Relaxed crystal structures

ScZr2NbC4 (Cmmm), relaxed in r2SCAN:
{"group": "Cmmm", "cell": {"a": 6.573, "b": 9.264, "c": 3.27}, "sites": [["Sc", "2a", 0, 0, 0], ["Nb", "2b", 0.5, 0, 0], ["Zr", "4f", 0.25, 0.25, 0.5], ["C", "4h", 0.2609, 0, 0.5], ["C", "4i", 0, 0.2557, 0]]}
